Relaxed crystal structures

V4ReAs4 (I4/m), relaxed in r2SCAN:
{"group": "I4/m", "cell": {"a": 9.307, "c": 3.231}, "sites": [["V", "8h", 0.3062, 0.3767, 0], ["Re", "2a", 0, 0, 0], ["As", "8h", 0.0581, 0.2838, 0]]}

La3VAs5 (P63/mcm), relaxed in r2SCAN:
{"group": "P6_3/mcm", "cell": {"a": 8.988, "c": 5.965}, "sites": [["La", "6g", 0.6228, 0, 0.25], ["V", "2b", 0, 0, 0], ["As", "6g", 0.2373, 0, 0.25], ["As", "4d", "1/3", "2/3", 0]]}

Zr3VAs5 (P63/mcm), relaxed in r2SCAN:
{"group": "P6_3/mcm", "cell": {"a": 8.355, "c": 5.441}, "sites": [["Zr", "6g", 0.6264, 0, 0.25], ["V", "2b", 0, 0, 0], ["As", "6g", 0.2688, 0, 0.25], ["As", "4d", "1/3", "2/3", 0]]}

VReAs2 (P21/m), relaxed in r2SCAN:
{"group": "P2_1/m", "cell": {"a": 5.965, "b": 3.353, "c": 6.319, "beta": 90.17}, "sites": [["Re", "2e", 0.0029, 0.25, 0.195], ["V", "2e", 0.5079, 0.25, 0.3053], ["As", "2e", 0.1942, 0.25, 0.567], ["As", "2e", 0.7011, 0.25, 0.9232]]}

ReGeAs (P21/m), relaxed in r2SCAN:
{"group": "P2_1/m", "cell": {"a": 8.987, "b": 3.216, "c": 7.71, "beta": 119.42}, "sites": [["Re", "2e", 0.9139, 0.75, 0.2137], ["Re", "2e", 0.3966, 0.25, 0.1931], ["As", "2e", 0.1544, 0.75, 0.1069], ["Ge", "2e", 0.6471, 0.25, 0.1069], ["As", "2e", 0.8863, 0.75, 0.5277], ["Ge", "2e", 0.403, 0.25, 0.5353]]}

VReGe2As2 (P21/m), relaxed in r2SCAN:
{"group": "P2_1/m", "cell": {"a": 9.07, "b": 3.231, "c": 7.551, "beta": 119.26}, "sites": [["V", "2e", 0.9119, 0.75, 0.2048], ["Re", "2e", 0.3961, 0.25, 0.1868], ["As", "2e", 0.1545, 0.75, 0.1038], ["Ge", "2e", 0.649, 0.25, 0.11], ["As", "2e", 0.8932, 0.75, 0.5331], ["Ge", "2e", 0.4006, 0.25, 0.5377]]}

VReSi2As2 (P21/m), no spin, relaxed in r2SCAN:
{"group": "P2_1/m", "cell": {"a": 8.894, "b": 3.169, "c": 7.446, "beta": 118.88}, "sites": [["V", "2e", 0.9092, 0.75, 0.2049], ["Re", "2e", 0.4013, 0.25, 0.1909], ["As", "2e", 0.1535, 0.75, 0.1033], ["Si", "2e", 0.642, 0.25, 0.1008], ["As", "2e", 0.8848, 0.75, 0.5312], ["Si", "2e", 0.4061, 0.25, 0.5374]]}

VGeAs (P21/m), no spin, relaxed in r2SCAN:
{"group": "P2_1/m", "cell": {"a": 8.854, "b": 3.374, "c": 6.895, "beta": 113.41}, "sites": [["V", "2e", 0.9317, 0.75, 0.1844], ["V", "2e", 0.4187, 0.25, 0.1604], ["As", "2e", 0.1965, 0.75, 0.1347], ["Ge", "2e", 0.6994, 0.25, 0.1611], ["As", "2e", 0.8938, 0.75, 0.5396], ["Ge", "2e", 0.4112, 0.25, 0.5491]]}

VReSn2As2 (P21/m), relaxed in r2SCAN:
{"group": "P2_1/m", "cell": {"a": 9.591, "b": 3.377, "c": 7.861, "beta": 120.27}, "sites": [["V", "2e", 0.9208, 0.75, 0.2094], ["Re", "2e", 0.3814, 0.25, 0.1762], ["As", "2e", 0.1539, 0.75, 0.0972], ["Sn", "2e", 0.6575, 0.25, 0.1252], ["As", "2e", 0.9048, 0.75, 0.5371], ["Sn", "2e", 0.3925, 0.25, 0.5373]]}
